Relaxed structures from a DFT study of cyclo[C(C(C)(CH3))CHCHC(CO)CHCH] adsorbed on Ru(10-11)

They can include metastable forms and reference structures, such as a clean host or a free molecule. Learned potentials proposed many of the starting structures, and made any amorphous part.

A slab (C10H7ORu96), relaxed in rev-vdW-DF2 with the first 48 atoms held:
114
Lattice="12.7002 0 0 -2.2867 12.4927 0 0 0 22.5" pbc="T T F"
Ru -0.196 1.928 6
Ru 6.154 1.928 6
Ru 1.54 4.01 6
Ru 7.89 4.01 6
Ru 3.275 6.092 6
Ru 9.625 6.092 6
Ru -1.339 8.174 6
Ru 5.011 8.174 6
Ru 0.396 10.256 6
Ru 6.746 10.256 6
Ru 2.132 12.338 6
Ru 8.482 12.338 6
Ru 2.401 1.528 6.343
Ru 8.751 1.528 6.343
Ru 4.136 3.61 6.343
Ru 10.486 3.61 6.343
Ru -0.478 5.692 6.343
Ru 5.872 5.692 6.343
Ru 1.257 7.774 6.343
Ru 7.607 7.774 6.343
Ru 2.993 9.856 6.343
Ru 9.343 9.856 6.343
Ru -1.622 11.938 6.343
Ru 4.728 11.938 6.343
Ru 4.419 1.61 8.058
Ru 10.769 1.61 8.058
Ru -0.196 3.692 8.058
Ru 6.154 3.692 8.058
Ru 1.54 5.774 8.058
Ru 7.89 5.774 8.058
Ru 3.275 7.856 8.058
Ru 9.625 7.856 8.058
Ru -1.339 9.939 8.058
Ru 5.011 9.939 8.058
Ru 0.396 12.021 8.058
Ru 6.746 12.021 8.058
Ru 0.665 1.21 8.401
Ru 7.015 1.21 8.401
Ru 2.401 3.292 8.401
Ru 8.751 3.292 8.401
Ru 4.136 5.374 8.401
Ru 10.486 5.374 8.401
Ru -0.478 7.456 8.401
Ru 5.872 7.456 8.401
Ru 1.257 9.539 8.401
Ru 7.607 9.539 8.401
Ru 2.993 11.621 8.401
Ru 9.343 11.621 8.401
Ru 9.015 1.313 10.116
Ru 4.406 3.386 10.145
Ru -0.183 5.464 10.116
Ru 7.894 7.524 10.128
Ru 3.268 9.629 10.149
Ru -1.342 11.705 10.148
Ru 4.993 11.713 10.14
Ru 2.675 1.296 10.156
Ru 10.773 3.385 10.163
Ru 6.153 5.458 10.165
Ru 1.533 7.549 10.153
Ru 9.61 9.625 10.157
Ru 5.27 0.9 10.48
Ru 11.618 0.888 10.472
Ru 0.647 2.985 10.479
Ru 7.026 2.993 10.499
Ru 8.746 5.041 10.493
Ru 2.393 5.061 10.48
Ru 4.127 7.148 10.471
Ru 10.467 7.141 10.479
Ru -0.496 9.227 10.473
Ru 5.878 9.236 10.48
Ru 1.245 11.309 10.482
Ru 7.588 11.316 10.452
Ru 0.987 0.939 12.133
Ru 7.253 0.953 12.124
Ru 2.697 3.044 12.147
Ru 4.441 5.122 12.135
Ru -0.178 7.21 12.139
Ru 6.149 7.228 12.129
Ru 1.566 9.291 12.139
Ru 3.293 11.355 12.137
Ru 10.767 5.186 12.184
Ru 7.916 9.287 12.204
Ru 9.631 11.388 12.204
Ru 9.068 3.028 12.278
Ru 9.855 0.516 12.446
Ru 3.538 0.584 12.434
Ru 5.25 2.665 12.417
Ru 0.681 4.783 12.403
Ru 2.39 6.826 12.426
Ru 4.12 8.896 12.425
Ru 10.524 8.894 12.432
Ru -0.467 10.974 12.435
Ru 11.766 2.645 12.529
Ru 6.952 4.715 12.5
Ru 8.76 6.909 12.491
Ru 5.853 10.922 12.47
C 7.834 11.021 13.349
C 9.517 4.64 13.693
O 8.395 5.369 13.942
C 8.698 11.63 14.332
C 9.826 3.368 14.352
C 10.648 0.598 14.468
C 9.25 0.956 14.537
C 8.821 2.345 14.462
C 11.643 1.662 14.582
C 11.232 3.028 14.58
H 7.797 2.599 14.743
H 8.533 0.212 14.89
H -0.06 1.404 14.949
H 11.875 3.808 14.996
H 9.618 9.859 15.147
C 9.457 10.913 15.419
H 10.437 11.377 15.607
H 8.878 10.948 16.36

A slab (C10H7ORu96), relaxed in rev-vdW-DF2 with the first 48 atoms held:
114
Lattice="12.7002 0 0 -2.2867 12.4927 0 0 0 22.5" pbc="T T F"
Ru -0.196 1.928 6
Ru 6.154 1.928 6
Ru 1.54 4.01 6
Ru 7.89 4.01 6
Ru 3.275 6.092 6
Ru 9.625 6.092 6
Ru -1.339 8.174 6
Ru 5.011 8.174 6
Ru 0.396 10.256 6
Ru 6.746 10.256 6
Ru 2.132 12.338 6
Ru 8.482 12.338 6
Ru 2.401 1.528 6.343
Ru 8.751 1.528 6.343
Ru 4.136 3.61 6.343
Ru 10.486 3.61 6.343
Ru -0.478 5.692 6.343
Ru 5.872 5.692 6.343
Ru 1.257 7.774 6.343
Ru 7.607 7.774 6.343
Ru 2.993 9.856 6.343
Ru 9.343 9.856 6.343
Ru -1.622 11.938 6.343
Ru 4.728 11.938 6.343
Ru 4.419 1.61 8.058
Ru 10.769 1.61 8.058
Ru -0.196 3.692 8.058
Ru 6.154 3.692 8.058
Ru 1.54 5.774 8.058
Ru 7.89 5.774 8.058
Ru 3.275 7.856 8.058
Ru 9.625 7.856 8.058
Ru -1.339 9.939 8.058
Ru 5.011 9.939 8.058
Ru 0.396 12.021 8.058
Ru 6.746 12.021 8.058
Ru 0.665 1.21 8.401
Ru 7.015 1.21 8.401
Ru 2.401 3.292 8.401
Ru 8.751 3.292 8.401
Ru 4.136 5.374 8.401
Ru 10.486 5.374 8.401
Ru -0.478 7.456 8.401
Ru 5.872 7.456 8.401
Ru 1.257 9.539 8.401
Ru 7.607 9.539 8.401
Ru 2.993 11.621 8.401
Ru 9.343 11.621 8.401
Ru 2.659 1.295 10.148
Ru 4.421 3.365 10.13
Ru -0.217 5.474 10.148
Ru 1.517 7.548 10.128
Ru 7.888 7.551 10.149
Ru 3.28 9.624 10.128
Ru 9.625 9.639 10.131
Ru -1.344 11.706 10.134
Ru 4.998 11.72 10.149
Ru 9.033 1.307 10.157
Ru 10.752 3.375 10.159
Ru 6.152 5.448 10.172
Ru 5.276 0.896 10.486
Ru 11.632 0.895 10.475
Ru 0.652 2.993 10.481
Ru 6.998 2.982 10.478
Ru 2.39 5.071 10.479
Ru 8.732 5.068 10.484
Ru 4.106 7.144 10.495
Ru 10.47 7.142 10.485
Ru -0.474 9.229 10.477
Ru 5.854 9.23 10.473
Ru 1.258 11.291 10.497
Ru 7.594 11.316 10.476
Ru 0.97 0.923 12.146
Ru 7.325 0.976 12.145
Ru 2.695 3.052 12.136
Ru 10.765 5.108 12.146
Ru -0.243 7.197 12.139
Ru 7.933 9.291 12.129
Ru 3.311 11.424 12.143
Ru 9.692 11.365 12.134
Ru 9.046 3.041 12.15
Ru 4.425 5.092 12.191
Ru 6.194 7.259 12.158
Ru 1.579 9.262 12.155
Ru 3.529 0.604 12.416
Ru 9.904 0.58 12.424
Ru 5.247 2.609 12.427
Ru 11.621 2.653 12.431
Ru 0.627 4.702 12.406
Ru 8.779 6.841 12.425
Ru 5.907 11.038 12.406
Ru 7.026 4.746 12.537
Ru 2.349 6.714 12.532
Ru 4.227 8.939 12.501
Ru 10.439 8.914 12.513
Ru -0.389 10.976 12.59
C 5.644 5.869 13.596
C 0.205 9.352 13.804
O -0.771 8.401 13.902
C 1.515 8.886 14.302
C 5.541 7.073 14.36
C 4.197 7.73 14.441
C 2.69 9.72 14.421
C 1.71 7.438 14.536
C 3.02 6.881 14.591
C 4.003 9.155 14.632
H 2.555 10.795 14.594
H 0.868 6.875 14.942
H 3.167 5.89 15.027
H 4.79 9.794 15.037
H 7.55 6.997 15.154
C 6.587 7.483 15.371
H 6.75 8.572 15.371
H 6.267 7.185 16.385

A slab (C10H7ORu96), relaxed in rev-vdW-DF2 with the first 48 atoms held:
114
Lattice="12.7002 0 0 -2.2867 12.4927 0 0 0 22.5" pbc="T T F"
Ru -0.196 1.928 6
Ru 6.154 1.928 6
Ru 1.54 4.01 6
Ru 7.89 4.01 6
Ru 3.275 6.092 6
Ru 9.625 6.092 6
Ru -1.339 8.174 6
Ru 5.011 8.174 6
Ru 0.396 10.256 6
Ru 6.746 10.256 6
Ru 2.132 12.338 6
Ru 8.482 12.338 6
Ru 2.401 1.528 6.343
Ru 8.751 1.528 6.343
Ru 4.136 3.61 6.343
Ru 10.486 3.61 6.343
Ru -0.478 5.692 6.343
Ru 5.872 5.692 6.343
Ru 1.257 7.774 6.343
Ru 7.607 7.774 6.343
Ru 2.993 9.856 6.343
Ru 9.343 9.856 6.343
Ru -1.622 11.938 6.343
Ru 4.728 11.938 6.343
Ru 4.419 1.61 8.058
Ru 10.769 1.61 8.058
Ru -0.196 3.692 8.058
Ru 6.154 3.692 8.058
Ru 1.54 5.774 8.058
Ru 7.89 5.774 8.058
Ru 3.275 7.856 8.058
Ru 9.625 7.856 8.058
Ru -1.339 9.939 8.058
Ru 5.011 9.939 8.058
Ru 0.396 12.021 8.058
Ru 6.746 12.021 8.058
Ru 0.665 1.21 8.401
Ru 7.015 1.21 8.401
Ru 2.401 3.292 8.401
Ru 8.751 3.292 8.401
Ru 4.136 5.374 8.401
Ru 10.486 5.374 8.401
Ru -0.478 7.456 8.401
Ru 5.872 7.456 8.401
Ru 1.257 9.539 8.401
Ru 7.607 9.539 8.401
Ru 2.993 11.621 8.401
Ru 9.343 11.621 8.401
Ru 9.021 1.307 10.14
Ru 10.747 3.399 10.086
Ru -0.198 5.445 10.108
Ru 3.279 9.624 10.139
Ru 2.67 1.306 10.156
Ru 4.398 3.381 10.16
Ru 6.15 5.456 10.153
Ru 1.536 7.534 10.163
Ru 7.881 7.547 10.157
Ru 9.613 9.631 10.159
Ru -1.357 11.699 10.156
Ru 5.001 11.712 10.151
Ru 5.253 0.892 10.489
Ru 11.637 0.88 10.507
Ru 0.653 2.985 10.466
Ru 6.989 2.976 10.475
Ru 2.388 5.057 10.491
Ru 8.746 5.062 10.472
Ru 4.138 7.142 10.476
Ru 10.492 7.154 10.47
Ru -0.5 9.241 10.453
Ru 5.866 9.225 10.485
Ru 1.244 11.311 10.478
Ru 7.634 11.31 10.516
Ru 7.307 0.968 12.145
Ru 9.051 3.056 12.138
Ru 4.458 5.124 12.146
Ru 10.779 5.125 12.122
Ru 6.176 7.198 12.147
Ru 3.298 11.363 12.141
Ru 0.954 0.98 12.156
Ru 2.687 3.071 12.18
Ru -0.121 7.18 12.179
Ru 1.574 9.243 12.189
Ru 7.872 9.263 12.157
Ru 9.611 11.371 12.288
Ru 3.584 0.584 12.445
Ru 9.844 0.61 12.418
Ru 5.284 2.666 12.422
Ru 7.012 4.739 12.431
Ru 2.454 6.812 12.434
Ru 8.737 6.806 12.42
Ru 4.133 8.915 12.423
Ru 5.859 10.998 12.426
Ru 11.575 2.718 12.483
Ru 0.66 4.783 12.508
Ru 10.481 8.803 12.465
Ru -0.4 10.938 12.495
C -0.278 8.949 13.326
C 0.408 2.359 13.763
O 1.358 3.308 13.933
C 12.105 0.111 14.313
C 0.579 0.999 14.269
C -1.175 9.163 14.427
C 1.892 0.435 14.495
C -1.382 10.643 14.528
C 9.974 11.203 14.481
H 11.152 0.587 14.581
C -0.244 11.506 14.658
H 2.705 1.109 14.798
H 9.149 10.601 14.873
H 0.7 11.108 15.035
H -1.312 7.184 15.255
C -1.474 8.226 15.562
H 10.187 8.332 15.911
H -0.809 8.446 16.417

A slab (C10H7ORu96), relaxed in rev-vdW-DF2 with the first 48 atoms held:
114
Lattice="12.7002 0 0 -2.2867 12.4927 0 0 0 22.5" pbc="T T F"
Ru -0.196 1.928 6
Ru 6.154 1.928 6
Ru 1.54 4.01 6
Ru 7.89 4.01 6
Ru 3.275 6.092 6
Ru 9.625 6.092 6
Ru -1.339 8.174 6
Ru 5.011 8.174 6
Ru 0.396 10.256 6
Ru 6.746 10.256 6
Ru 2.132 12.338 6
Ru 8.482 12.338 6
Ru 2.401 1.528 6.343
Ru 8.751 1.528 6.343
Ru 4.136 3.61 6.343
Ru 10.486 3.61 6.343
Ru -0.478 5.692 6.343
Ru 5.872 5.692 6.343
Ru 1.257 7.774 6.343
Ru 7.607 7.774 6.343
Ru 2.993 9.856 6.343
Ru 9.343 9.856 6.343
Ru -1.622 11.938 6.343
Ru 4.728 11.938 6.343
Ru 4.419 1.61 8.058
Ru 10.769 1.61 8.058
Ru -0.196 3.692 8.058
Ru 6.154 3.692 8.058
Ru 1.54 5.774 8.058
Ru 7.89 5.774 8.058
Ru 3.275 7.856 8.058
Ru 9.625 7.856 8.058
Ru -1.339 9.939 8.058
Ru 5.011 9.939 8.058
Ru 0.396 12.021 8.058
Ru 6.746 12.021 8.058
Ru 0.665 1.21 8.401
Ru 7.015 1.21 8.401
Ru 2.401 3.292 8.401
Ru 8.751 3.292 8.401
Ru 4.136 5.374 8.401
Ru 10.486 5.374 8.401
Ru -0.478 7.456 8.401
Ru 5.872 7.456 8.401
Ru 1.257 9.539 8.401
Ru 7.607 9.539 8.401
Ru 2.993 11.621 8.401
Ru 9.343 11.621 8.401
Ru 2.698 1.294 10.123
Ru 9.022 1.295 10.131
Ru 10.746 3.387 10.086
Ru 1.538 7.539 10.141
Ru 7.874 7.556 10.141
Ru 9.599 9.643 10.133
Ru 5.009 11.702 10.15
Ru 4.415 3.38 10.161
Ru -0.198 5.454 10.168
Ru 6.146 5.469 10.151
Ru 3.265 9.628 10.151
Ru -1.356 11.71 10.151
Ru 5.273 0.896 10.48
Ru 11.612 0.898 10.471
Ru 0.662 2.967 10.47
Ru 7.008 2.98 10.479
Ru 2.374 5.063 10.49
Ru 8.764 5.076 10.495
Ru 4.125 7.137 10.488
Ru 10.49 7.129 10.472
Ru -0.495 9.218 10.484
Ru 5.861 9.222 10.475
Ru 1.237 11.305 10.473
Ru 7.612 11.318 10.504
Ru 7.337 0.93 12.134
Ru 2.735 3.022 12.136
Ru 8.996 3.033 12.115
Ru 4.444 5.117 12.148
Ru 6.182 7.207 12.15
Ru 1.564 9.287 12.139
Ru 7.875 9.295 12.146
Ru 3.288 11.375 12.14
Ru 0.972 0.931 12.186
Ru 10.747 5.113 12.233
Ru -0.185 7.225 12.211
Ru 9.638 11.4 12.219
Ru 3.548 0.566 12.422
Ru 11.577 2.629 12.425
Ru 5.29 2.653 12.431
Ru 7.003 4.748 12.422
Ru 2.436 6.851 12.423
Ru 4.124 8.914 12.424
Ru 10.472 8.965 12.443
Ru -0.458 10.958 12.427
Ru 5.837 10.96 12.433
Ru 9.856 0.546 12.502
Ru 8.735 6.831 12.475
Ru 0.779 4.7 12.568
C 10.712 7.096 13.314
C 12.435 1.188 13.775
O 11.492 0.216 13.951
C -0.949 6.854 14.292
C -0.363 2.526 14.403
C 10.84 4.543 14.42
C 11.011 3.099 14.498
C 0.792 3.436 14.493
C -0.696 5.402 14.466
H 1.761 2.988 14.739
C 0.601 4.836 14.725
H 10.176 2.487 14.847
H 9.902 4.966 14.789
H 1.401 5.451 15.141
H -0.731 8.855 15.073
C -0.521 7.818 15.37
H 0.557 7.739 15.578
H -1.067 7.6 16.306
